Relaxed crystal structures

LaIr2Al (R-3m), relaxed in r2SCAN:
{"group": "R-3m", "cell": {"a": 5.668, "c": 23.68}, "sites": [["La", "3a", 0, 0, 0], ["La", "6c", 0, 0, 0.1393], ["Al", "3b", 0, 0, 0.5], ["Al", "6c", 0, 0, 0.3339], ["Ir", "18h", 0.1657, 0.8343, 0.2527]]}

LaRu2Al (R-3m), relaxed in r2SCAN:
{"group": "R-3m", "cell": {"a": 5.546, "c": 24.921}, "sites": [["La", "3a", 0, 0, 0], ["La", "6c", 0, 0, 0.1383], ["Al", "3b", 0, 0, 0.5], ["Al", "6c", 0, 0, 0.3343], ["Ru", "18h", 0.165, 0.835, 0.2524]]}

LaRh2Al (R-3m), relaxed in r2SCAN:
{"group": "R-3m", "cell": {"a": 5.69, "c": 23.284}, "sites": [["La", "3a", 0, 0, 0], ["La", "6c", 0, 0, 0.1394], ["Al", "3b", 0, 0, 0.5], ["Al", "6c", 0, 0, 0.3337], ["Rh", "18h", 0.1662, 0.8338, 0.2523]]}

CaIr2Al (R-3m), relaxed in r2SCAN:
{"group": "R-3m", "cell": {"a": 5.528, "c": 23.656}, "sites": [["Ca", "3a", 0, 0, 0], ["Ca", "6c", 0, 0, 0.1382], ["Al", "3b", 0, 0, 0.5], ["Al", "6c", 0, 0, 0.3352], ["Ir", "18h", 0.1635, 0.8365, 0.2517]]}

SrIr2Al (R-3m), relaxed in r2SCAN:
{"group": "R-3m", "cell": {"a": 5.641, "c": 24.015}, "sites": [["Sr", "3a", 0, 0, 0], ["Sr", "6c", 0, 0, 0.1383], ["Al", "3b", 0, 0, 0.5], ["Al", "6c", 0, 0, 0.3345], ["Ir", "18h", 0.1652, 0.8348, 0.2535]]}

ThIr2Al (R-3m), relaxed in r2SCAN:
{"group": "R-3m", "cell": {"a": 5.626, "c": 23.705}, "sites": [["Th", "3a", 0, 0, 0], ["Th", "6c", 0, 0, 0.1407], ["Al", "3b", 0, 0, 0.5], ["Al", "6c", 0, 0, 0.3335], ["Ir", "18h", 0.1664, 0.8336, 0.2518]]}

LaAgAl2 (R-3m), relaxed in PBEsol:
{"group": "R-3m", "cell": {"a": 5.653, "c": 26.86}, "sites": [["La", "3a", 0, 0, 0], ["La", "6c", 0, 0, 0.1432], ["Ag", "3b", 0, 0, 0.5], ["Ag", "6c", 0, 0, 0.3355], ["Al", "18h", 0.1641, 0.8359, 0.2517]]}

SrLaAl4 (R-3m), relaxed in PBEsol:
{"group": "R-3m", "cell": {"a": 5.749, "c": 28.059}, "sites": [["Al", "3a", 0, 0, 0], ["Al", "3b", 0, 0, 0.5], ["La", "6c", 0, 0, 0.1883], ["Sr", "6c", 0, 0, 0.313], ["Al", "18h", 0.5015, 0.4985, 0.2481]]}

YIr2Al (R-3m), relaxed in r2SCAN:
{"group": "R-3m", "cell": {"a": 5.539, "c": 23.412}, "sites": [["Y", "3a", 0, 0, 0], ["Y", "6c", 0, 0, 0.1404], ["Al", "3b", 0, 0, 0.5], ["Al", "6c", 0, 0, 0.3347], ["Ir", "18h", 0.1639, 0.8361, 0.2511]]}

YIr2Al (R-3m), relaxed in PBEsol:
{"group": "R-3m", "cell": {"a": 5.495, "c": 23.437}, "sites": [["Y", "3a", 0, 0, 0], ["Y", "6c", 0, 0, 0.1401], ["Al", "3b", 0, 0, 0.5], ["Al", "6c", 0, 0, 0.3347], ["Ir", "18h", 0.1638, 0.8362, 0.2508]]}

CeIr2Al (R-3m), relaxed in r2SCAN:
{"group": "R-3m", "cell": {"a": 5.584, "c": 23.482}, "sites": [["Ce", "3a", 0, 0, 0], ["Ce", "6c", 0, 0, 0.1395], ["Al", "3b", 0, 0, 0.5], ["Al", "6c", 0, 0, 0.334], ["Ir", "18h", 0.1651, 0.8349, 0.2507]]}

La3Pd2Al7 (R-3m), relaxed in PBEsol:
{"group": "R-3m", "cell": {"a": 5.596, "c": 26.528}, "sites": [["La", "3a", 0, 0, 0], ["La", "6c", 0, 0, 0.1455], ["Al", "3b", 0, 0, 0.5], ["Pd", "6c", 0, 0, 0.3364], ["Al", "18h", 0.1632, 0.8368, 0.256]]}

ThOs2Al (R-3m), relaxed in r2SCAN:
{"group": "R-3m", "cell": {"a": 5.526, "c": 24.958}, "sites": [["Th", "3a", 0, 0, 0], ["Th", "6c", 0, 0, 0.1396], ["Al", "3b", 0, 0, 0.5], ["Al", "6c", 0, 0, 0.3337], ["Os", "18h", 0.1656, 0.8344, 0.252]]}

ThOs2Al (R-3m), relaxed in PBEsol:
{"group": "R-3m", "cell": {"a": 5.485, "c": 24.727}, "sites": [["Th", "3a", 0, 0, 0], ["Th", "6c", 0, 0, 0.1389], ["Al", "3b", 0, 0, 0.5], ["Al", "6c", 0, 0, 0.334], ["Os", "18h", 0.1648, 0.8352, 0.2515]]}
